Relaxed structures from a DFT study of these cases:
- the reaction Sc(Me2amd)2* + F* + H(Me2amd)(g) → Sc(Me2amd)3* + HF(g) (Me2amd = N,N'-dimethylacetamidinate) at a top Sc atom (originally bonded to 5 F) on ScF3(100) at its fivefold site
- the reaction Sc(Me2amd)3* → Sc vacancy + Sc(Me2amd)3(g) (Me2amd = N,N'-dimethylacetamidinate) at a top Sc atom (originally bonded to 5 F) on ScF3(100) at its fivefold site
- the reaction Sc* + 3 F* → Sc vacancy + ScF3(g) at a top Sc atom (originally bonded to 5 F) on ScF3(100) at its fivefold site
- the reaction Sc* + 3 F* + 3 H(Me2amd)(g) → Sc vacancy + Sc(Me2amd)3(g) + 3 HF(g) (Me2amd = N,N'-dimethylacetamidinate) at a top Sc atom (originally bonded to 5 F) on ScF3(100) at its fivefold site
- the etch reaction ScF3(s) + 3 H(Me2amd)(g) → Sc(Me2amd)3(g) + 3 HF(g) (Me2amd = N,N'-dimethylacetamidinate) of bulk ScF3 (Pm-3m)
- a top Sc atom (originally bonded to 5 F) carrying 2 Me2amd (the surface has 2 F fewer; Me2amd = N,N'-dimethylacetamidinate) on ScF3(100) at its fivefold site
- a top Sc atom (originally bonded to 5 F) carrying 3 Me2amd (the surface has 3 F fewer; Me2amd = N,N'-dimethylacetamidinate) on ScF3(100) at its fivefold site

They can include metastable forms and reference structures, such as a clean host or a free molecule. Learned potentials proposed many of the starting structures, and made any amorphous part.

A slab (C12F87H27N6Sc30), relaxed in r2SCAN+rVV10 with the first 35 atoms held:
162
Lattice="12.7155 0 0 0 12.7155 0 0 0 32.5" pbc="T T F"
F 8.837 1.39 6.002
F 1.21 3.934 6.002
F 6.298 6.477 6
F 11.379 9.02 6.001
F 3.749 11.561 6.002
Sc 8.912 1.263 7.825
Sc 1.282 3.806 7.824
Sc 6.368 6.349 7.822
Sc 11.455 8.892 7.823
Sc 3.825 11.435 7.824
F 10.866 0.598 7.906
F 0.639 1.844 7.917
F 3.237 3.141 7.907
F 5.725 4.387 7.915
F 8.323 5.684 7.906
F 10.812 6.931 7.918
F 0.694 8.227 7.903
F 3.183 9.474 7.919
F 5.78 10.771 7.904
F 8.268 12.017 7.918
F 4.487 0.663 8.087
F 6.963 1.904 8.101
F 9.573 3.205 8.089
F 12.049 4.447 8.099
F 1.943 5.748 8.091
F 4.419 6.989 8.096
F 7.029 8.292 8.088
F 9.506 9.533 8.1
F 12.117 10.835 8.087
F 1.877 12.076 8.102
Sc 0.005 0.001 8.293
Sc 5.091 2.544 8.293
Sc 10.177 5.087 8.293
Sc 2.548 7.63 8.292
Sc 7.634 10.173 8.293
F 8.938 1.153 9.975
F 1.293 3.693 9.984
F 6.359 6.205 9.978
F 11.499 8.796 9.983
F 3.83 11.281 9.984
F 0.084 0.204 10.209
F 4.967 2.754 10.195
F 10.177 5.238 10.207
F 2.534 7.773 10.216
F 7.577 10.286 10.203
F 12.206 10.81 11.834
F 4.495 0.606 11.866
F 9.64 3.187 11.911
Sc 1.264 3.809 11.927
Sc 6.363 6.337 11.938
F 7.056 8.234 11.907
Sc 3.831 11.425 11.926
Sc 8.9 1.271 12.04
F 6.957 1.971 11.978
F 1.987 5.695 11.996
Sc 11.473 8.902 11.95
F 10.825 0.532 12.108
F 12.104 4.523 12.13
F 8.242 5.649 12.099
F 4.47 7.044 12.09
F 0.627 8.157 12.142
F 9.573 9.575 12.089
Sc 5.076 2.524 12.203
F 3.135 3.117 12.174
F 10.751 7.022 12.164
Sc 7.645 10.146 12.234
F 5.696 10.707 12.178
F 8.185 12.05 12.185
F 1.952 12.128 12.177
Sc 12.713 12.705 12.236
F 0.593 1.933 12.283
F 5.643 4.457 12.287
Sc 10.158 5.073 12.261
Sc 2.551 7.616 12.272
F 3.121 9.561 12.278
F 8.891 1.384 13.912
F 11.696 9.352 13.95
F 1.269 4.003 14.021
F 6.48 6.552 13.974
F 3.976 11.616 14.033
F 4.839 2.133 14.158
F 9.957 4.878 14.249
F 7.62 9.865 14.209
F 2.524 7.528 14.251
F 12.712 12.62 14.27
F 10.937 7.111 14.848
F 5.411 4.425 15.413
Sc 11.505 8.791 15.837
Sc 1.054 3.898 15.899
Sc 6.305 6.189 15.893
Sc 4.184 11.368 15.905
H 10.844 1.714 15.997
F 7.971 4.925 16.024
F 8.375 7.307 16.046
F 9.704 9.669 15.989
F 0.549 1.943 16.091
Sc 4.936 2.626 16.093
F 11.938 4.674 16.148
Sc 9.991 5.784 16.088
F 4.303 6.538 16.111
F 3.436 9.54 16.133
H 9.196 1.181 16.193
F 6.101 8.186 16.234
F 0.691 8.261 16.229
Sc 7.697 9.373 16.199
F 6.046 10.829 16.175
F 6.873 2.409 16.265
F 2.931 3.142 16.291
F 12.245 10.724 16.298
Sc 0.361 12.545 16.271
F 4.605 0.575 16.438
Sc 2.617 7.582 16.355
F 2.264 12.01 16.351
F 1.752 5.657 16.464
C 10.029 1.634 16.725
N 9.628 2.958 17.15
F 10.836 7.39 17.194
H 7.297 0.114 17.393
H 10.336 0.998 17.56
Sc 7.672 3.598 17.806
F 12.624 0.172 18.038
C 10.285 3.686 18.019
F 7.817 9.718 18.022
N 9.774 4.944 18.148
N 6.282 5.513 18.089
N 5.19 3.516 18.163
F 2.843 7.692 18.208
H 7.507 7.199 18.333
H 11.898 2.314 18.401
C 7.423 0.223 18.469
H 4.581 1.555 18.56
C 5.343 4.744 18.659
H 5.818 7.501 18.737
N 7.532 1.628 18.777
C 11.447 3.207 18.829
C 6.622 6.762 18.789
H 8.309 12.362 18.757
H 12.189 4 18.942
H 6.556 12.462 18.947
C 4.441 2.554 18.976
H 3.367 2.763 18.994
C 10.187 5.71 19.32
H 11.235 6.02 19.262
H 9.594 6.621 19.375
H 4.158 6.229 19.581
H 11.101 2.954 19.835
C 4.565 5.246 19.831
H 6.859 6.581 19.84
C 7.644 2.102 19.998
H 4.816 2.521 20.003
N 7.745 3.438 20.037
H 3.745 4.587 20.095
H 10.038 5.139 20.239
H 5.212 5.365 20.704
H 7.663 0.195 21
C 7.65 1.256 21.238
H 7.873 5.183 21.159
C 7.8 4.107 21.312
H 6.768 1.468 21.847
H 8.52 1.49 21.855
H 8.67 3.814 21.918
H 6.909 3.925 21.932

A slab (C12F87H27N6Sc30), relaxed in r2SCAN+rVV10 with the first 35 atoms held:
162
Lattice="12.7155 0 0 0 12.7155 0 0 0 32.5" pbc="T T F"
F 8.837 1.39 6.002
F 1.21 3.934 6.002
F 6.298 6.477 6
F 11.379 9.02 6.001
F 3.749 11.561 6.002
Sc 8.912 1.263 7.825
Sc 1.282 3.806 7.824
Sc 6.368 6.349 7.822
Sc 11.455 8.892 7.823
Sc 3.825 11.435 7.824
F 10.866 0.598 7.906
F 0.639 1.844 7.917
F 3.237 3.141 7.907
F 5.725 4.387 7.915
F 8.323 5.684 7.906
F 10.812 6.931 7.918
F 0.694 8.227 7.903
F 3.183 9.474 7.919
F 5.78 10.771 7.904
F 8.268 12.017 7.918
F 4.487 0.663 8.087
F 6.963 1.904 8.101
F 9.573 3.205 8.089
F 12.049 4.447 8.099
F 1.943 5.748 8.091
F 4.419 6.989 8.096
F 7.029 8.292 8.088
F 9.506 9.533 8.1
F 12.117 10.835 8.087
F 1.877 12.076 8.102
Sc 0.005 0.001 8.293
Sc 5.091 2.544 8.293
Sc 10.177 5.087 8.293
Sc 2.548 7.63 8.292
Sc 7.634 10.173 8.293
F 8.937 1.154 9.975
F 1.291 3.693 9.984
F 6.356 6.205 9.976
F 11.499 8.796 9.982
F 3.828 11.282 9.983
F 0.086 0.203 10.209
F 4.968 2.752 10.196
F 10.179 5.238 10.207
F 2.534 7.773 10.216
F 7.579 10.287 10.203
F 12.213 10.807 11.834
F 4.502 0.604 11.869
F 9.646 3.185 11.913
Sc 1.263 3.809 11.927
Sc 6.362 6.337 11.937
F 7.062 8.231 11.906
Sc 3.831 11.425 11.926
Sc 8.901 1.271 12.041
F 6.96 1.977 11.985
F 1.993 5.693 11.995
Sc 11.474 8.903 11.95
F 10.824 0.524 12.104
F 12.105 4.529 12.133
F 8.24 5.642 12.093
F 4.471 7.05 12.093
F 0.624 8.15 12.142
F 9.575 9.582 12.09
Sc 5.076 2.524 12.204
F 3.131 3.11 12.175
F 10.744 7.026 12.165
Sc 7.645 10.147 12.232
F 5.694 10.7 12.174
F 1.955 12.135 12.181
F 8.178 12.053 12.188
Sc 12.712 12.705 12.236
F 0.586 1.935 12.284
F 5.636 4.459 12.287
Sc 10.157 5.074 12.261
Sc 2.55 7.616 12.271
F 3.114 9.563 12.279
F 8.901 1.385 13.913
F 11.697 9.353 13.949
F 1.269 4.005 14.021
F 6.485 6.549 13.973
F 3.981 11.614 14.032
F 4.84 2.132 14.16
F 9.949 4.885 14.248
F 2.521 7.527 14.25
F 7.618 9.864 14.207
F 12.711 12.619 14.27
F 10.943 7.112 14.848
F 5.414 4.422 15.412
Sc 11.506 8.792 15.836
Sc 1.051 3.897 15.899
Sc 6.306 6.186 15.893
Sc 4.184 11.367 15.906
H 10.831 1.692 16.016
F 7.97 4.919 16.031
F 8.376 7.302 16.046
F 9.701 9.668 15.986
F 0.545 1.943 16.086
Sc 4.936 2.623 16.095
F 11.934 4.673 16.144
Sc 9.986 5.789 16.088
F 4.303 6.536 16.106
F 3.437 9.538 16.131
H 9.181 1.166 16.215
F 6.103 8.184 16.231
F 0.691 8.262 16.23
Sc 7.696 9.374 16.198
F 6.047 10.828 16.176
F 6.87 2.402 16.28
F 2.928 3.142 16.29
F 12.243 10.726 16.299
F 2.263 12.008 16.345
Sc 0.359 12.546 16.27
F 4.603 0.573 16.44
Sc 2.617 7.58 16.353
F 1.751 5.656 16.467
C 10.015 1.617 16.745
N 9.619 2.944 17.165
F 10.832 7.393 17.193
H 7.237 0.11 17.445
H 10.321 0.983 17.582
Sc 7.669 3.601 17.818
F 12.629 0.173 18.039
C 10.285 3.68 18.019
F 7.818 9.717 18.02
N 9.773 4.939 18.146
N 6.274 5.52 18.089
N 5.182 3.522 18.162
F 2.844 7.695 18.205
H 7.502 7.202 18.347
H 11.902 2.311 18.395
C 7.387 0.231 18.517
H 4.584 1.56 18.572
C 5.331 4.751 18.654
H 5.807 7.513 18.718
N 7.516 1.637 18.806
C 11.458 3.21 18.818
C 6.606 6.771 18.79
H 8.274 12.364 18.791
H 12.201 4.004 18.912
C 4.426 2.563 18.972
H 3.35 2.762 18.963
H 6.527 12.483 19.02
C 10.192 5.707 19.315
H 11.239 6.018 19.253
H 9.597 6.617 19.374
H 4.17 6.252 19.588
H 11.127 2.968 19.833
C 4.545 5.254 19.822
H 6.822 6.595 19.846
C 7.625 2.125 20.023
H 4.777 2.545 20.007
N 7.738 3.46 20.048
H 3.702 4.611 20.054
H 10.048 5.136 20.236
H 5.177 5.332 20.71
H 7.665 0.231 21.048
H 7.866 5.218 21.148
C 7.606 1.292 21.273
C 7.798 4.144 21.315
H 6.687 1.478 21.836
H 8.435 1.564 21.928
H 8.672 3.862 21.919
H 6.911 3.967 21.942

A slab (C12F87H27N6Sc30), relaxed in r2SCAN+rVV10 with the first 35 atoms held:
162
Lattice="12.7155 0 0 0 12.7155 0 0 0 32.5" pbc="T T F"
F 8.837 1.39 6.002
F 1.21 3.934 6.002
F 6.298 6.477 6
F 11.379 9.02 6.001
F 3.749 11.561 6.002
Sc 8.912 1.263 7.825
Sc 1.282 3.806 7.824
Sc 6.368 6.349 7.822
Sc 11.455 8.892 7.823
Sc 3.825 11.435 7.824
F 10.866 0.598 7.906
F 0.639 1.844 7.917
F 3.237 3.141 7.907
F 5.725 4.387 7.915
F 8.323 5.684 7.906
F 10.812 6.931 7.918
F 0.694 8.227 7.903
F 3.183 9.474 7.919
F 5.78 10.771 7.904
F 8.268 12.017 7.918
F 4.487 0.663 8.087
F 6.963 1.904 8.101
F 9.573 3.205 8.089
F 12.049 4.447 8.099
F 1.943 5.748 8.091
F 4.419 6.989 8.096
F 7.029 8.292 8.088
F 9.506 9.533 8.1
F 12.117 10.835 8.087
F 1.877 12.076 8.102
Sc 0.005 0.001 8.293
Sc 5.091 2.544 8.293
Sc 10.177 5.087 8.293
Sc 2.548 7.63 8.292
Sc 7.634 10.173 8.293
F 9.016 1.19 9.952
F 1.362 3.672 9.98
F 6.409 6.281 9.995
F 11.523 8.801 9.989
F 3.857 11.345 9.994
F 12.706 0.231 10.218
F 4.801 2.688 10.193
F 10.137 5.213 10.2
F 2.556 7.756 10.212
F 7.534 10.111 10.2
F 6.94 2.049 11.63
F 12.167 10.853 11.821
Sc 1.303 3.808 11.921
Sc 3.834 11.437 11.942
F 8.281 12.013 11.907
Sc 8.831 1.279 11.985
F 12.127 4.519 11.958
F 2.039 5.687 11.991
Sc 6.404 6.339 11.964
Sc 11.51 8.92 11.958
F 4.517 0.613 12.078
F 9.636 3.173 12.099
F 5.638 4.479 12.149
F 8.292 5.66 12.095
F 4.522 7.074 12.113
F 0.666 8.172 12.144
F 7.081 8.231 12.133
F 9.597 9.549 12.1
F 1.937 12.137 12.148
Sc 5.115 2.544 12.222
Sc 10.21 5.09 12.229
F 10.795 7.036 12.174
F 3.142 9.561 12.231
Sc 7.675 10.166 12.223
F 5.729 10.746 12.173
Sc 12.688 0.019 12.254
F 10.786 0.607 12.321
F 0.603 1.941 12.276
F 3.148 3.105 12.31
Sc 2.59 7.612 12.263
F 8.211 1.206 13.757
F 11.782 9.407 13.949
F 1.061 4.079 13.993
F 6.518 6.253 14.027
F 3.956 11.474 14.04
F 5.17 2.51 14.23
F 10.16 5.014 14.216
F 2.598 7.492 14.234
F 7.756 10.073 14.213
F 0.08 12.626 14.289
H 9.952 2.899 14.853
F 11.285 7.113 14.884
H 9.794 1.209 15.224
C 10.202 2.148 15.597
H 11.295 2.081 15.636
F 8.589 7.35 15.816
Sc 11.705 8.844 15.846
Sc 1.105 3.92 15.879
F 8.235 4.88 15.874
Sc 4.294 11.276 15.901
F 3.043 3.307 15.955
Sc 6.569 6.231 15.988
F 4.516 6.483 16.024
F 9.875 9.713 15.963
F 0.787 1.936 16.08
Sc 10.178 5.878 16.066
F 6.297 8.224 16.108
F 3.612 9.434 16.121
Sc 7.877 9.428 16.145
F 4.596 0.511 16.25
F 0.884 8.313 16.246
F 6.174 10.83 16.227
Sc 4.954 2.529 16.285
F 11.958 4.688 16.29
Sc 2.79 7.509 16.329
F 12.383 10.752 16.336
Sc 0.518 12.562 16.28
F 1.817 5.668 16.433
F 2.374 11.885 16.419
F 5.866 4.36 16.482
F 6.833 2.091 16.721
H 10.027 12.605 16.678
N 9.664 2.543 16.882
F 10.952 7.484 17.207
Sc 7.893 3.616 17.637
C 9.656 0.156 17.664
H 2.816 1.486 17.741
C 9.43 1.63 17.817
H 8.717 12.338 17.832
F 0.021 0.256 18.01
F 7.996 9.653 17.992
N 7.311 6.239 18.119
N 9.412 5.33 18.188
F 3.018 7.605 18.172
H 5.282 6.742 18.35
N 4.447 2.629 18.362
H 10.371 12.516 18.407
C 3.115 2.092 18.597
H 11.03 4.119 18.637
H 2.347 2.871 18.72
C 8.509 6.212 18.684
H 6.388 8.073 18.704
C 6.247 6.994 18.794
N 8.839 2.137 18.904
H 11.347 5.842 18.948
C 10.598 5.046 19.008
N 6.356 3.572 19.287
C 5.095 3.186 19.394
H 3.064 1.438 19.472
H 7.436 0.707 19.614
H 8.305 8.028 19.781
C 8.358 1.223 19.917
H 6.181 6.744 19.855
C 8.843 7.085 19.854
H 9.911 7.289 19.873
H 10.336 4.895 20.058
H 9.101 0.46 20.164
H 8.077 4.111 20.332
C 6.997 4.071 20.494
H 3.293 3.412 20.571
C 4.369 3.369 20.706
H 8.143 1.773 20.832
H 6.663 5.077 20.773
H 8.573 6.601 20.797
H 4.684 4.285 21.201
H 4.587 2.539 21.385
H 6.839 3.425 21.361

A slab (C12F87H27N6Sc30), relaxed in r2SCAN+rVV10 with the first 35 atoms held:
162
Lattice="12.7155 0 0 0 12.7155 0 0 0 32.5" pbc="T T F"
F 8.837 1.39 6.002
F 1.21 3.934 6.002
F 6.298 6.477 6
F 11.379 9.02 6.001
F 3.749 11.561 6.002
Sc 8.912 1.263 7.825
Sc 1.282 3.806 7.824
Sc 6.368 6.349 7.822
Sc 11.455 8.892 7.823
Sc 3.825 11.435 7.824
F 10.866 0.598 7.906
F 0.639 1.844 7.917
F 3.237 3.141 7.907
F 5.725 4.387 7.915
F 8.323 5.684 7.906
F 10.812 6.931 7.918
F 0.694 8.227 7.903
F 3.183 9.474 7.919
F 5.78 10.771 7.904
F 8.268 12.017 7.918
F 4.487 0.663 8.087
F 6.963 1.904 8.101
F 9.573 3.205 8.089
F 12.049 4.447 8.099
F 1.943 5.748 8.091
F 4.419 6.989 8.096
F 7.029 8.292 8.088
F 9.506 9.533 8.1
F 12.117 10.835 8.087
F 1.877 12.076 8.102
Sc 0.005 0.001 8.293
Sc 5.091 2.544 8.293
Sc 10.177 5.087 8.293
Sc 2.548 7.63 8.292
Sc 7.634 10.173 8.293
F 9.019 1.19 9.951
F 1.363 3.672 9.98
F 6.412 6.283 9.995
F 11.52 8.802 9.989
F 3.858 11.346 9.993
F 12.707 0.229 10.218
F 4.798 2.69 10.193
F 10.136 5.208 10.201
F 2.557 7.755 10.212
F 7.535 10.108 10.2
F 6.924 1.999 11.62
F 12.122 10.864 11.823
Sc 1.302 3.806 11.921
Sc 3.833 11.436 11.941
F 8.335 11.994 11.902
Sc 8.83 1.274 11.982
F 12.111 4.473 11.959
F 1.994 5.7 11.991
Sc 6.404 6.34 11.964
Sc 11.507 8.918 11.958
F 4.473 0.626 12.086
F 9.591 3.185 12.099
F 5.688 4.461 12.144
F 8.309 5.711 12.1
F 4.506 7.027 12.112
F 0.68 8.216 12.14
F 7.032 8.247 12.14
F 9.58 9.498 12.108
F 1.923 12.097 12.148
Sc 5.115 2.542 12.222
Sc 10.208 5.087 12.232
F 10.842 7.017 12.17
F 3.184 9.546 12.227
Sc 7.676 10.167 12.223
F 5.744 10.792 12.167
Sc 12.686 0.017 12.256
F 10.797 0.646 12.327
F 0.641 1.925 12.277
F 3.162 3.145 12.312
Sc 2.588 7.611 12.263
F 8.199 1.189 13.75
F 11.777 9.406 13.95
F 1.053 4.075 13.993
F 6.511 6.248 14.027
F 3.957 11.464 14.038
F 5.17 2.512 14.233
F 10.151 5.006 14.222
F 2.592 7.497 14.233
F 7.748 10.079 14.215
F 0.08 12.622 14.289
H 9.986 2.895 14.892
F 11.263 7.116 14.884
H 9.695 1.221 15.262
C 10.17 2.126 15.638
H 11.255 1.977 15.687
F 8.578 7.35 15.822
Sc 11.694 8.843 15.846
Sc 1.094 3.918 15.878
F 8.223 4.881 15.884
Sc 4.29 11.275 15.9
F 3.031 3.3 15.955
Sc 6.558 6.234 15.986
F 4.505 6.488 16.025
F 9.866 9.714 15.965
F 0.766 1.936 16.082
Sc 10.167 5.876 16.071
F 6.288 8.227 16.098
F 3.606 9.435 16.13
Sc 7.868 9.431 16.145
F 4.592 0.512 16.245
F 0.874 8.315 16.241
F 6.169 10.832 16.232
Sc 4.947 2.531 16.288
F 11.947 4.687 16.293
Sc 2.778 7.511 16.33
F 12.369 10.755 16.342
Sc 0.512 12.56 16.284
F 1.808 5.667 16.425
F 2.368 11.885 16.408
F 5.849 4.366 16.487
F 6.827 2.103 16.738
H 10.054 12.629 16.771
N 9.651 2.561 16.919
F 10.945 7.483 17.209
H 2.815 1.462 17.736
Sc 7.873 3.635 17.659
C 9.685 0.194 17.754
C 9.432 1.666 17.875
H 8.76 12.359 17.942
F 0.055 0.248 18.028
F 7.986 9.651 17.992
N 7.293 6.245 18.122
N 9.397 5.346 18.199
F 2.996 7.598 18.174
N 4.429 2.628 18.361
H 5.26 6.725 18.356
H 10.414 12.586 18.499
C 3.101 2.075 18.59
H 11.021 4.145 18.649
H 2.323 2.845 18.705
C 8.49 6.227 18.69
H 6.351 8.08 18.673
C 6.224 7.001 18.788
N 8.834 2.185 18.952
C 10.582 5.069 19.021
H 11.326 5.87 18.964
N 6.321 3.592 19.298
C 5.062 3.196 19.396
H 3.054 1.426 19.469
H 7.519 0.687 19.694
H 8.271 8.042 19.786
H 6.168 6.776 19.855
C 8.82 7.105 19.857
H 9.886 7.322 19.867
C 8.393 1.283 19.994
H 10.318 4.912 20.07
H 9.183 0.587 20.29
H 8.026 4.159 20.355
H 3.247 3.433 20.547
C 6.945 4.108 20.507
C 4.32 3.379 20.699
H 6.597 5.111 20.776
H 8.564 6.618 20.802
H 8.116 1.852 20.879
H 4.636 4.288 21.205
H 4.519 2.541 21.374
H 6.786 3.466 21.379

A slab (C12F87H27N6Sc30), relaxed in r2SCAN+rVV10 with the first 35 atoms held:
162
Lattice="12.7155 0 0 0 12.7155 0 0 0 32.5" pbc="T T F"
F 8.837 1.39 6.002
F 1.21 3.934 6.002
F 6.298 6.477 6
F 11.379 9.02 6.001
F 3.749 11.561 6.002
Sc 8.912 1.263 7.825
Sc 1.282 3.806 7.824
Sc 6.368 6.349 7.822
Sc 11.455 8.892 7.823
Sc 3.825 11.435 7.824
F 10.866 0.598 7.906
F 0.639 1.844 7.917
F 3.237 3.141 7.907
F 5.725 4.387 7.915
F 8.323 5.684 7.906
F 10.812 6.931 7.918
F 0.694 8.227 7.903
F 3.183 9.474 7.919
F 5.78 10.771 7.904
F 8.268 12.017 7.918
F 4.487 0.663 8.087
F 6.963 1.904 8.101
F 9.573 3.205 8.089
F 12.049 4.447 8.099
F 1.943 5.748 8.091
F 4.419 6.989 8.096
F 7.029 8.292 8.088
F 9.506 9.533 8.1
F 12.117 10.835 8.087
F 1.877 12.076 8.102
Sc 0.005 0.001 8.293
Sc 5.091 2.544 8.293
Sc 10.177 5.087 8.293
Sc 2.548 7.63 8.292
Sc 7.634 10.173 8.293
F 6.42 6.19 9.936
F 8.988 1.145 9.986
F 1.309 3.679 10.02
F 11.54 8.768 9.962
F 3.888 11.359 10.021
F 12.591 0.174 10.214
F 5.1 2.691 10.211
F 10.048 5.079 10.211
F 2.441 7.797 10.187
F 7.595 10.49 10.187
F 7.035 8.281 11.802
F 9.561 9.591 11.849
Sc 8.918 1.239 11.886
F 1.914 5.72 11.939
Sc 6.345 6.369 11.879
F 4.447 6.994 11.874
Sc 11.467 8.894 11.938
F 12.098 10.819 11.907
F 4.507 0.652 11.99
Sc 1.252 3.815 12.026
F 12.013 4.419 12.022
Sc 3.843 11.433 12.037
F 7.051 1.896 12.111
F 8.222 5.682 12.104
F 10.778 6.987 12.108
F 1.908 12.103 12.065
Sc 5.09 2.545 12.249
F 3.183 3.15 12.244
F 5.719 4.468 12.219
Sc 2.549 7.617 12.236
F 0.636 8.24 12.203
F 3.191 9.529 12.176
Sc 7.667 10.15 12.193
F 5.779 10.791 12.203
F 10.764 0.634 12.322
F 0.609 1.886 12.255
F 9.513 3.109 12.278
Sc 10.143 5.091 12.263
Sc 0.01 12.691 12.267
F 8.289 12.122 12.403
F 6.279 6.665 13.921
F 1.131 4.029 14.006
F 11.383 9.06 13.952
F 3.863 11.555 14.027
F 7.9 9.728 14.102
F 5.288 2.427 14.205
F 9.979 5.269 14.202
F 2.741 7.438 14.154
F 12.614 12.407 14.232
F 0.49 1.949 15.722
H 9.48 0.991 15.775
F 5.542 4.495 15.812
Sc 6.224 6.353 15.824
F 9.609 7.856 15.763
F 0.789 8.811 15.783
F 9.914 10.355 15.817
F 6.032 10.715 15.797
F 3.462 9.47 15.928
F 4.536 0.663 16.045
F 11.624 4.416 16.037
Sc 11.481 8.958 15.954
F 2.897 3.237 16.136
Sc 0.913 3.973 16.092
F 8.049 5.635 16.134
F 1.683 5.839 16.108
Sc 7.858 9.938 16.104
Sc 4.09 11.365 16.127
Sc 0.261 0.027 16.242
H 10.428 2.433 16.199
Sc 4.745 2.629 16.171
Sc 10.154 5.891 16.186
F 11.839 6.99 16.17
Sc 2.474 7.723 16.247
F 2.117 12.052 16.262
F 4.413 6.89 16.38
F 6.874 8.16 16.373
C 9.968 1.523 16.592
F 12.135 10.897 16.685
F 8.264 11.795 16.717
N 10.98 0.633 17.18
H 9.187 1.796 17.308
F 5.616 2.604 17.798
Sc 10.074 11.363 17.802
F 0.85 3.75 17.944
F 10.019 5.722 18.039
F 4.386 11.312 17.967
F 2.254 7.896 18.079
N 10.793 8.987 18.092
C 11.743 1.159 18.204
N 8.597 9.555 18.17
N 0.207 0.602 18.301
H 0.165 8.803 18.282
H 6.657 10.345 18.388
H 7.087 0.398 18.459
H 11.233 3.205 18.46
H 11.993 7.352 18.738
C 9.618 8.87 18.703
C 11.974 8.445 18.773
C 7.332 9.651 18.903
C 11.238 2.281 19.043
H 6.819 8.69 18.971
H 1.522 2.008 19.148
H 2.043 0.308 19.216
C 1.189 0.98 19.301
N 8.86 12.409 19.266
C 7.615 0.409 19.411
H 10.213 2.078 19.356
H 7.759 1.461 19.688
H 12.029 8.768 19.813
H 11.878 2.451 19.905
H 7.477 10.061 19.905
N 10.781 11.496 19.864
H 10.103 7.239 19.977
C 9.477 8.127 19.991
H 8.447 7.832 20.167
H 0.054 10.997 20.199
C 9.715 12.205 20.25
H 6.95 12.669 20.154
H 0.786 0.891 20.313
H 9.796 8.77 20.817
C 11.875 11.249 20.769
H 12.116 12.121 21.388
H 11.676 10.413 21.456
C 9.542 0.008 21.646
H 8.533 0.379 21.81
H 10.241 0.828 21.828
H 9.766 11.946 22.378
